Relaxed crystal structures

RuPS (P21/c), relaxed in r2SCAN+rVV10:
{"group": "P2_1/c", "cell": {"a": 5.734, "b": 5.761, "c": 5.799, "beta": 110.78}, "sites": [["Ru", "4e", 0.2258, 0.0022, 0.2071], ["P", "4e", 0.3489, 0.1219, 0.6278], ["S", "4e", 0.1647, 0.6212, 0.3087]]}

P4S5 (P21/m), relaxed in r2SCAN+rVV10:
{"group": "P2_1/m", "cell": {"a": 6.375, "b": 10.897, "c": 6.612, "beta": 115.8}, "sites": [["P", "2e", 0.1295, 0.25, 0.2322], ["P", "2e", 0.7191, 0.25, 0.6687], ["P", "4f", 0.417, 0.6439, 0.852], ["S", "2e", 0.3567, 0.25, 0.5838], ["S", "4f", 0.2174, 0.6039, 0.5086], ["S", "4f", 0.2342, 0.104, 0.0844]]}

RhPS (P213), relaxed in r2SCAN+rVV10:
{"group": "P2_13", "cell": {"a": 5.649}, "sites": [["Rh", "4a", 0.0062, 0.0062, 0.0062], ["P", "4a", 0.6099, 0.6099, 0.6099], ["S", "4a", 0.3898, 0.3898, 0.3898]]}

PdPS (Pbcn), relaxed in r2SCAN+rVV10:
{"group": "Pbcn", "cell": {"a": 13.397, "b": 5.686, "c": 5.705}, "sites": [["Pd", "8d", 0.1128, 0.2468, 0.1588], ["P", "8d", 0.0815, 0.1305, 0.7811], ["S", "8d", 0.1525, 0.364, 0.5455]]}

HfPS (Immm), relaxed in r2SCAN+rVV10:
{"group": "Immm", "cell": {"a": 3.525, "b": 4.873, "c": 12.221}, "sites": [["Hf", "4i", 0, 0, 0.3665], ["P", "4g", 0, 0.228, 0], ["S", "4j", 0.5, 0, 0.2128]]}

OsPS (P21/c), relaxed in r2SCAN+rVV10:
{"group": "P2_1/c", "cell": {"a": 5.761, "b": 5.769, "c": 5.827, "beta": 110.82}, "sites": [["Os", "4e", 0.2266, 0.0026, 0.2075], ["P", "4e", 0.3495, 0.1231, 0.6259], ["S", "4e", 0.1634, 0.6226, 0.3086]]}

P4S6 (P21/m), relaxed in r2SCAN+rVV10:
{"group": "P2_1/m", "cell": {"a": 6.621, "b": 10.584, "c": 6.728, "beta": 90.53}, "sites": [["P", "2e", 0.1826, 0.25, 0.391], ["P", "2e", 0.7089, 0.25, 0.5216], ["P", "4f", 0.2516, 0.6112, 0.7321], ["S", "2e", 0.6465, 0.25, 0.0602], ["S", "2e", 0.9908, 0.25, 0.6498], ["S", "4f", 0.0653, 0.0893, 0.2408], ["S", "4f", 0.3958, 0.0469, 0.7488]]}

P4S4 (C2/c), relaxed in r2SCAN+rVV10:
{"group": "C2/c", "cell": {"a": 9.699, "b": 9.074, "c": 8.647, "beta": 102.92}, "sites": [["P", "8f", 0.001, 0.2011, 0.4363], ["P", "8f", 0.1523, 0.3864, 0.3727], ["S", "4e", 0, 0.05, 0.25], ["S", "4e", 0, 0.5381, 0.25], ["S", "8f", 0.1986, 0.2943, 0.166]]}

P4S3I2 (P-1), relaxed in r2SCAN+rVV10:
{"group": "P-1", "cell": {"a": 7.287, "b": 7.345, "c": 19.516, "alpha": 94.7, "beta": 90.34, "gamma": 90.75}, "sites": [["P", "2i", 0.0087, 0.3967, 0.3807], ["P", "2i", 0.0601, 0.9401, 0.3995], ["P", "2i", 0.0679, 0.4814, 0.8816], ["P", "2i", 0.1044, 0.2767, 0.9578], ["P", "2i", 0.1894, 0.9933, 0.6589], ["P", "2i", 0.2142, 0.6182, 0.5433], ["P", "2i", 0.4493, 0.2864, 0.8403], ["P", "2i", 0.4662, 0.4494, 0.1048], ["S", "2i", 0.1026, 0.7591, 0.705], ["S", "2i", 0.1701, 0.2027, 0.4298], ["S", "2i", 0.1994, 0.3537, 0.7955], ["S", "2i", 0.2781, 0.6585, 0.9279], ["S", "2i", 0.3256, 0.8839, 0.5683], ["S", "2i", 0.3665, 0.1695, 0.9321], ["I", "2i", 0.1099, 0.9572, 0.0991], ["I", "2i", 0.2551, 0.8441, 0.298], ["I", "2i", 0.3971, 0.2834, 0.2084], ["I", "2i", 0.4327, 0.4185, 0.6]]}

CuPS (Pnma), relaxed in r2SCAN+rVV10:
{"group": "Pnma", "cell": {"a": 11.047, "b": 3.527, "c": 5.266}, "sites": [["Cu", "4c", 0.1599, 0.25, 0.0932], ["P", "4c", 0.008, 0.25, 0.3609], ["S", "4c", 0.3356, 0.25, 0.3136]]}

PSBr (P21/c), relaxed in r2SCAN+rVV10:
{"group": "P2_1/c", "cell": {"a": 8.21, "b": 4.391, "c": 11.454, "beta": 130.65}, "sites": [["P", "4e", 0.2031, 0.3051, 0.3562], ["S", "4e", 0.0776, 0.5347, 0.6856], ["Br", "4e", 0.3366, 0.0487, 0.5759]]}
